Relaxed structures: Fm-3m Au(111) on P-3m1 CaI2(0001)

7 cells of Au(111) on 3 of CaI2(0001), with [2-31] along [1-100]; the film is strained by +0.7% and +0.7% in the plane and −1.0% along its normal. The learned potential PET-MAD placed the film on the substrate, for up to three pairs of terminations. DFT then relaxed up to 6 Å on each side of the interface, with the rest of the substrate held and the rest of the film rigid, and the same atoms of each slab alone.

The strained slab of Fm-3m Au(111) alone (Au35), relaxed in r2SCAN+rVV10:
35
Lattice="0 7.7468 0 -6.7089 -3.8734 0 0 0 23.04" pbc="T T F"
Au -5.581 -2.761 6.839
Au -4.622 0.006 6.839
Au -1.748 0.559 6.839
Au -6.54 2.219 6.839
Au -3.664 2.772 6.839
Au -0.789 3.325 6.839
Au -2.706 5.539 6.839
Au -4.293 -1.656 9.2
Au -6.21 0.557 9.2
Au -3.334 1.111 9.2
Au -0.46 1.663 9.2
Au -5.251 3.324 9.2
Au -2.376 3.877 9.2
Au -1.418 6.644 9.2
Au -5.874 -1.115 11.526
Au -2.999 -0.562 11.526
Au -0.124 -0.008 11.526
Au -4.916 1.652 11.526
Au -2.041 2.205 11.526
Au -3.958 4.419 11.526
Au -1.082 4.972 11.526
Au -5.552 -2.776 13.871
Au -4.594 -0.01 13.871
Au -1.719 0.544 13.871
Au -6.511 2.204 13.871
Au -3.636 2.757 13.871
Au -0.76 3.311 13.871
Au -2.677 5.524 13.871
Au -4.277 -1.669 16.269
Au -6.194 0.544 16.269
Au -3.319 1.097 16.269
Au -0.444 1.651 16.269
Au -5.236 3.311 16.269
Au -2.36 3.864 16.269
Au -1.402 6.631 16.269
